Relaxed crystal structures

PrGeH (Cmcm), relaxed in r2SCAN:
{"group": "Cmcm", "cell": {"a": 4.257, "b": 12.319, "c": 4.067}, "sites": [["Pr", "4c", 0, 0.1464, 0.25], ["Ge", "4c", 0, 0.4394, 0.25], ["H", "4c", 0, 0.7443, 0.25]]}

RbHI2 (I4/mcm), relaxed in r2SCAN:
{"group": "I4/mcm", "cell": {"a": 8.196, "c": 9.104}, "sites": [["Rb", "4a", 0, 0, 0.25], ["H", "4d", 0, 0.5, 0], ["I", "8h", 0.1651, 0.6651, 0]]}
